Relaxed crystal structures

La5Ta2O12 (C2/m), relaxed in PBE0:
{"group": "C2/m", "cell": {"a": 12.951, "b": 6.1, "c": 7.84, "beta": 107.49}, "sites": [["La", "2a", 0, 0, 0], ["La", "4i", 0.3071, 0, 0.1405], ["La", "4i", 0.3078, 0, 0.6687], ["Ta", "4h", 0, 0.2334, 0.5], ["O", "4i", -0.0013, 0, 0.3148], ["O", "4i", 0.499, 0, 0.6702], ["O", "8j", 0.1561, 0.2497, 0.0787], ["O", "8j", 0.1578, 0.26, 0.5779]]}

Be2Si5O12 (C2), relaxed in r2SCAN:
{"group": "C2", "cell": {"a": 8.714, "b": 4.68, "c": 10.632, "beta": 89.51}, "sites": [["Be", "2a", 0, 0.4688, 0], ["Be", "2a", 0, 0.97, 0], ["Si", "4c", 0.2501, 0.276, 0.1581], ["Si", "4c", 0.2391, 0.7753, 0.3319], ["Si", "2b", 0, 0.4539, 0.5], ["O", "4c", 0.1016, 0.2224, 0.0705], ["O", "4c", 0.9079, 0.716, 0.0805], ["O", "4c", 0.7618, 0.1083, 0.1998], ["O", "4c", 0.2279, 0.1057, 0.2898], ["O", "4c", 0.0867, 0.661, 0.4011], ["O", "4c", 0.8824, 0.2463, 0.4265]]}

Zn2Si5O12 (C2), relaxed in r2SCAN:
{"group": "C2", "cell": {"a": 8.862, "b": 5.213, "c": 10.895, "beta": 90.13}, "sites": [["Zn", "2a", 0, 0.48, 0], ["Zn", "2a", 0, 0.9757, 0], ["Si", "4c", 0.2597, 0.2566, 0.1751], ["Si", "4c", 0.2465, 0.7622, 0.3368], ["Si", "2b", 0, 0.4836, 0.5], ["O", "4c", 0.1375, 0.2316, 0.0652], ["O", "4c", 0.9277, 0.7222, 0.1191], ["O", "4c", 0.7601, 0.0448, 0.2318], ["O", "4c", 0.2159, 0.0412, 0.2764], ["O", "4c", 0.1108, 0.6749, 0.4257], ["O", "4c", 0.9028, 0.2933, 0.4128]]}

Zn2Si5O12 (P2), relaxed in r2SCAN:
{"group": "P2", "cell": {"a": 9.013, "b": 5.213, "c": 5.414, "beta": 91.02}, "sites": [["Zn", "1a", 0, 0.48, 0], ["Zn", "1a", 0, 0.9807, 0], ["Si", "1c", 0.5, 0.9762, 0], ["Si", "2e", 0.273, 0.2517, 0.3304], ["Si", "2e", 0.2508, 0.7607, 0.6601], ["O", "2e", 0.1386, 0.237, 0.1297], ["O", "2e", 0.4259, 0.167, 0.2003], ["O", "2e", 0.0928, 0.723, 0.7906], ["O", "2e", 0.3832, 0.7822, 0.8659], ["O", "2e", 0.2839, 0.5345, 0.4598], ["O", "2e", 0.238, 0.0413, 0.5378]]}

Zn2Si5O12 (P1), relaxed in r2SCAN:
{"group": "P1", "cell": {"a": 9.043, "b": 5.178, "c": 5.398, "alpha": 89.66, "beta": 90.8, "gamma": 92.13}, "sites": [["Zn", "1a", 0.005, 0.48, 0.02], ["Zn", "1a", 1.0039, 0.9823, 0.9236], ["Si", "1a", 0.504, 0.9776, -0.0281], ["Si", "1a", 0.2767, 0.2445, 0.2993], ["Si", "1a", 0.7344, 0.2683, 0.6417], ["Si", "1a", 0.2546, 0.7501, 0.6326], ["Si", "1a", 0.7532, 0.7808, 0.3108], ["O", "1a", 0.1433, 0.2281, 0.0977], ["O", "1a", 0.8692, 0.2489, 0.8393], ["O", "1a", 0.4288, 0.166, 0.1695], ["O", "1a", 0.5813, 0.1721, 0.7711], ["O", "1a", 0.0971, 0.7011, 0.765], ["O", "1a", 0.9084, 0.7463, 0.1742], ["O", "1a", 0.3876, 0.7771, 0.8363], ["O", "1a", 0.6181, 0.7888, 0.1109], ["O", "1a", 0.2879, 0.5294, 0.4283], ["O", "1a", 0.7232, 0.5567, 0.5203], ["O", "1a", 0.2406, 0.0333, 0.511], ["O", "1a", 0.7682, 0.0673, 0.4253]]}

Zn2Hf5O12 (P-1), relaxed in PBE0:
{"group": "P-1", "cell": {"a": 6.041, "b": 6.226, "c": 6.117, "alpha": 100.15, "beta": 97.94, "gamma": 98.57}, "sites": [["Hf", "1a", 0, 0, 0], ["Zn", "2i", 0.1341, 0.3121, 0.5836], ["Hf", "2i", 0.6064, 0.1485, 0.3248], ["Hf", "2i", 0.2953, 0.6032, 0.131], ["O", "2i", 0.3205, 0.9417, 0.0998], ["O", "2i", 0.0732, 0.3223, 0.9247], ["O", "2i", 0.9339, 0.1168, 0.3129], ["O", "2i", 0.4684, 0.6117, 0.8469], ["O", "2i", 0.7934, 0.4278, 0.5696], ["O", "2i", 0.5783, 0.8226, 0.4068]]}

Pd2Th5O12 (Cmmm), relaxed in r2SCAN:
{"group": "Cmmm", "cell": {"a": 5.623, "b": 5.705, "c": 16.793}, "sites": [["Th", "2a", 0, 0, 0], ["Th", "4l", 0, 0.5, 0.1657], ["Th", "4k", 0, 0, 0.3311], ["Pd", "4j", 0, 0.2603, 0.5], ["O", "8m", 0.25, 0.25, 0.0828], ["O", "8m", 0.25, 0.25, 0.2485], ["O", "8m", 0.25, 0.25, 0.4124]]}

Rh5Ru2O12 (P-1), relaxed in r2SCAN:
{"group": "P-1", "cell": {"a": 5.519, "b": 7.233, "c": 11.395, "alpha": 102.47, "beta": 100.93, "gamma": 107.81}, "sites": [["Ru", "1a", 0, 0, 0], ["Ru", "1c", 0, 0.5, 0], ["Rh", "2i", 0.5358, 0.3333, 0.161], ["Rh", "2i", 0.5248, 0.8308, 0.1574], ["Rh", "2i", 0.2117, -0.0111, 0.2617], ["Rh", "2i", 0.2249, 0.4928, 0.2663], ["Ru", "2i", 0.7495, 0.3265, 0.4214], ["Rh", "2i", 0.7494, 0.8214, 0.4252], ["O", "2i", 0.8523, 0.3077, 0.8181], ["O", "2i", 0.3435, 0.6398, 0.9869], ["O", "2i", 0.8812, 0.9579, 0.1418], ["O", "2i", 0.3825, 0.2922, 0.3152], ["O", "2i", 0.8955, 0.6277, 0.4859], ["O", "2i", 0.399, 0.9887, 0.6563], ["O", "2i", 0.1346, 0.6545, 0.7271], ["O", "2i", 0.6356, 0.9707, 0.8923], ["O", "2i", 0.1463, 0.3127, 0.0816], ["O", "2i", 0.5991, 0.6297, 0.243], ["O", "2i", 0.0998, 0.9666, 0.4111], ["O", "2i", 0.612, 0.3167, 0.5624]]}

Sc5Ir2O12 (C2/m), relaxed in PBE0:
{"group": "C2/m", "cell": {"a": 11.767, "b": 5.442, "c": 6.989, "beta": 106.97}, "sites": [["Sc", "2a", 0, 0, 0], ["Sc", "4i", 0.2929, 0, 0.1365], ["Sc", "4i", 0.3067, 0, 0.6782], ["Ir", "4h", 0, 0.2259, 0.5], ["O", "4i", 0.0118, 0, 0.2967], ["O", "4i", 0.4948, 0, 0.6822], ["O", "8j", 0.1489, 0.2506, 0.0642], ["O", "8j", 0.1745, 0.2566, 0.6046]]}

Sc5Os2O12 (C2/m), relaxed in r2SCAN:
{"group": "C2/m", "cell": {"a": 11.7, "b": 5.435, "c": 7.086, "beta": 107.33}, "sites": [["Sc", "2a", 0, 0, 0], ["Sc", "4i", 0.295, 0, 0.1378], ["Sc", "4i", 0.3116, 0, 0.691], ["Os", "4h", 0, 0.2223, 0.5], ["O", "4i", 0.0139, 0, 0.2921], ["O", "4i", 0.4952, 0, 0.6847], ["O", "8j", 0.1498, 0.2523, 0.0629], ["O", "8j", 0.1737, 0.2529, 0.6064]]}

Sc5Re2O12 (C2/m), relaxed in PBE0:
{"group": "C2/m", "cell": {"a": 11.552, "b": 5.432, "c": 7.179, "beta": 107.6}, "sites": [["Sc", "2a", 0, 0, 0], ["Sc", "4i", 0.2979, 0, 0.1405], ["Sc", "4i", 0.3154, 0, 0.7053], ["Re", "4h", 0, 0.2142, 0.5], ["O", "4i", 0.0178, 0, 0.295], ["O", "4i", 0.4926, 0, 0.6817], ["O", "8j", 0.1491, 0.2522, 0.0593], ["O", "8j", 0.1733, 0.2526, 0.6126]]}

Sc5W2O12 (C2/m), relaxed in PBE0:
{"group": "C2/m", "cell": {"a": 11.435, "b": 5.516, "c": 7.249, "beta": 107.96}, "sites": [["Sc", "2a", 0, 0, 0], ["Sc", "4i", 0.2994, 0, 0.1401], ["Sc", "4i", 0.3169, 0, 0.7156], ["W", "4h", 0, 0.2193, 0.5], ["O", "4i", 0.0204, 0, 0.2962], ["O", "4i", 0.4916, 0, 0.6867], ["O", "8j", 0.1491, 0.2528, 0.0564], ["O", "8j", 0.1735, 0.2544, 0.6157]]}

Sc5Re2O12 (C2/m), relaxed in r2SCAN:
{"group": "C2/m", "cell": {"a": 11.585, "b": 5.442, "c": 7.174, "beta": 107.62}, "sites": [["Sc", "2a", 0, 0, 0], ["Sc", "4i", 0.2973, 0, 0.14], ["Sc", "4i", 0.3157, 0, 0.7033], ["Re", "4h", 0, 0.2155, 0.5], ["O", "4i", 0.0171, 0, 0.2931], ["O", "4i", 0.4939, 0, 0.6841], ["O", "8j", 0.1492, 0.2525, 0.0596], ["O", "8j", 0.1737, 0.253, 0.6106]]}
